Relaxed structures: P63/mmc Mg(0001) on Cmc21 Mg2PN3(100)

6 cells of Mg(0001) on 2 of Mg2PN3(100), with [1-100] along [010]; the film is strained by +3.6% and −0.5% in the plane and −0.7% along its normal. The learned potential PET-MAD placed the film on the substrate, for up to three pairs of terminations. DFT then relaxed up to 6 Å on each side of the interface, with the rest of the substrate held and the rest of the film rigid, and the same atoms of each slab alone.

The interface (Mg62N48P16), relaxed in r2SCAN+rVV10:
126
Lattice="0 5.6369 0 -9.3732 0 0 0 0 44.8" pbc="T T F"
Mg -6.992 1.897 7.075
Mg -2.306 1.897 7.075
Mg -9.336 3.744 7.076
Mg -4.649 3.744 7.076
N -4.902 1.73 7.179
N -0.215 1.73 7.179
N -7.245 3.909 7.181
N -2.558 3.909 7.181
P -9.27 0.933 8.546
P -4.583 0.933 8.546
P -6.926 4.706 8.548
P -2.24 4.706 8.548
N -7.603 0.615 8.57
N -2.916 0.615 8.57
N -5.26 5.025 8.571
N -0.573 5.025 8.571
N -4.918 1.713 9.935
N -0.231 1.713 9.935
N -7.262 3.925 9.936
N -2.575 3.925 9.936
Mg -7.039 1.876 10.164
Mg -2.352 1.876 10.164
Mg -4.696 3.761 10.162
Mg -0.009 3.761 10.162
Mg -4.694 0.936 11.837
Mg -0.007 0.936 11.837
Mg -7.037 4.701 11.837
Mg -2.35 4.701 11.837
N -7.266 1.11 12.06
N -2.58 1.11 12.06
N -4.923 4.527 12.06
N -0.237 4.527 12.06
P -6.929 1.905 13.423
P -2.243 1.905 13.423
N -5.267 2.199 13.423
N -0.58 2.199 13.423
N -7.61 3.438 13.423
N -2.923 3.438 13.423
P -9.273 3.732 13.423
P -4.586 3.732 13.423
N -7.266 1.11 14.786
N -2.58 1.11 14.786
N -4.923 4.527 14.786
N -0.237 4.527 14.786
Mg -4.694 0.936 15.008
Mg -0.007 0.936 15.008
Mg -7.037 4.701 15.008
Mg -2.35 4.701 15.008
Mg -7.037 1.882 16.687
Mg -2.35 1.882 16.687
Mg -4.694 3.755 16.687
Mg -0.007 3.755 16.687
N -4.923 1.709 16.909
N -0.237 1.709 16.909
N -7.266 3.928 16.909
N -2.58 3.928 16.909
N -7.61 0.62 18.272
N -2.923 0.62 18.272
P -9.273 0.913 18.272
P -4.586 0.913 18.272
P -6.929 4.724 18.272
P -2.243 4.724 18.272
N -5.267 5.017 18.272
N -0.58 5.017 18.272
N -4.923 1.709 19.635
N -0.237 1.709 19.635
N -7.266 3.928 19.635
N -2.58 3.928 19.635
Mg -2.353 1.885 19.841
Mg -7.035 1.88 19.858
Mg -4.673 3.746 19.853
Mg -0.035 3.764 19.879
Mg -9.354 0.921 21.518
Mg -4.718 0.938 21.546
Mg -6.975 4.68 21.507
Mg -2.414 4.703 21.589
N -2.624 1.143 21.706
N -7.22 1.066 21.77
N -4.869 4.487 21.784
N -0.29 4.553 21.792
N -7.6 3.422 23.026
P -6.939 1.888 23.142
P -2.236 1.858 23.097
N -0.577 2.192 23.058
P -9.261 3.706 23.102
N -5.268 2.158 23.191
N -2.93 3.399 23.238
P -4.591 3.7 23.18
N -2.45 0.943 24.399
N -7.394 1.147 24.503
N -5.026 4.532 24.507
N -0.112 4.452 24.542
Mg -7.136 4.752 24.569
Mg -4.51 0.908 24.716
Mg -0.165 0.937 24.672
Mg -2.244 4.59 24.822
Mg -5.147 3.963 26.536
Mg -7.155 1.555 26.556
Mg -9.124 3.97 26.605
Mg -0.911 1.161 27.624
Mg -4.129 1.169 27.68
Mg -2.477 3.963 27.831
Mg -7.135 5.095 29.061
Mg -8.685 2.284 29.916
Mg -5.637 2.287 29.981
Mg -2.469 2.107 30.114
Mg -4.105 5.023 30.092
Mg -0.814 5.032 30.075
Mg -7.155 1.226 32.577
Mg -4.03 1.226 32.577
Mg -0.906 1.226 32.577
Mg -8.717 4.045 32.577
Mg -5.593 4.045 32.577
Mg -2.468 4.045 32.577
Mg -8.716 2.213 35.154
Mg -5.591 2.213 35.154
Mg -2.467 2.213 35.154
Mg -7.154 5.031 35.154
Mg -4.029 5.031 35.154
Mg -0.905 5.031 35.154
Mg -7.154 1.228 37.75
Mg -4.03 1.228 37.75
Mg -0.905 1.228 37.75
Mg -8.716 4.046 37.75
Mg -5.592 4.046 37.75
Mg -2.468 4.046 37.75

The strained slab of P63/mmc Mg(0001) alone (Mg30), relaxed in r2SCAN+rVV10:
30
Lattice="0 5.6369 0 -9.3732 0 0 0 0 24" pbc="T T F"
Mg -7.145 1.224 6.908
Mg -4.021 1.225 6.909
Mg -0.896 1.225 6.907
Mg -8.708 4.043 6.908
Mg -5.583 4.042 6.908
Mg -2.458 4.043 6.908
Mg -8.707 2.211 9.463
Mg -5.583 2.21 9.464
Mg -2.458 2.21 9.464
Mg -7.145 5.029 9.464
Mg -4.021 5.028 9.464
Mg -0.896 5.03 9.464
Mg -7.145 1.214 11.998
Mg -4.021 1.214 11.998
Mg -0.897 1.214 11.998
Mg -8.708 4.033 11.998
Mg -5.583 4.033 11.998
Mg -2.459 4.033 11.998
Mg -8.706 2.201 14.576
Mg -5.582 2.201 14.576
Mg -2.458 2.201 14.576
Mg -7.144 5.019 14.576
Mg -4.02 5.019 14.576
Mg -0.895 5.019 14.576
Mg -7.145 1.216 17.172
Mg -4.02 1.216 17.172
Mg -0.896 1.216 17.172
Mg -8.707 4.034 17.172
Mg -5.583 4.034 17.172
Mg -2.458 4.034 17.172
